Relaxed crystal structures

YGe3 (Pm-3m), relaxed in r2SCAN:
{"group": "Pm-3m", "cell": {"a": 4.301}, "sites": [["Y", "1a", 0, 0, 0], ["Ge", "3c", 0, 0.5, 0.5]]}
